Relaxed structures from a DFT study of the gas-phase reaction WF6 + Si(OOH)(OSiH3)3 → W(OOSi(OSiH3)3)F5 + HF; second reactant: a molecular model of a hydroperoxide, surface modeled: silica

They can include metastable forms and fragments. Learned potentials proposed many of the starting structures.

A free molecule (5 F, 9 H, 5 O, 4 Si and 1 W atoms, singlet), relaxed in ωB97X-D3(BJ):
24
pbc="F F F"
W -2.351 0.156 1.876
F -0.913 0.933 2.738
F -2.987 -0.317 3.543
F -1.508 -1.491 1.849
F -3.914 -0.555 1.201
F -3.116 1.83 1.804
O -1.621 0.371 0.183
O -1.033 -0.539 -0.698
Si 0.624 -0.15 -0.733
O 1.233 -0.373 0.732
Si 1.689 -1.589 1.757
H 1.169 -1.278 3.106
H 1.153 -2.882 1.269
H 3.171 -1.637 1.782
O 1.207 -1.179 -1.814
Si 1.329 -1.34 -3.455
H 1.051 -2.754 -3.796
H 0.346 -0.447 -4.115
H 2.705 -0.976 -3.869
O 0.786 1.381 -1.185
Si 0.337 2.882 -0.654
H -0.963 3.244 -1.265
H 1.384 3.838 -1.081
H 0.219 2.872 0.824

The products' complex (6 F, 10 H, 5 O, 4 Si and 1 W atoms, singlet), relaxed in ωB97X-D3(BJ):
26
pbc="F F F"
W 0.577 1.41 2.191
F 2.041 1.271 3.338
F -0.989 2.051 1.387
F 0.293 2.851 3.305
F -0.52 0.298 3.215
F 1.492 2.391 0.929
F -2.053 -1.508 1.545
O 1.479 -0.179 1.543
H -1.66 -1.003 2.228
O 0.275 -0.065 0.775
Si 0.4 -0.343 -0.934
O 0.63 -1.914 -1.064
Si 0.304 -3.36 -0.319
H 1.235 -4.357 -0.895
H 0.533 -3.216 1.137
H -1.099 -3.742 -0.597
O -1.011 0.196 -1.437
Si -2.655 -0.036 -1.398
H -2.934 -1.49 -1.356
H -3.189 0.551 -2.649
H -3.215 0.656 -0.219
O 1.634 0.489 -1.492
Si 2.021 1.958 -2.16
H 2.25 1.746 -3.609
H 0.901 2.904 -1.955
H 3.257 2.443 -1.51
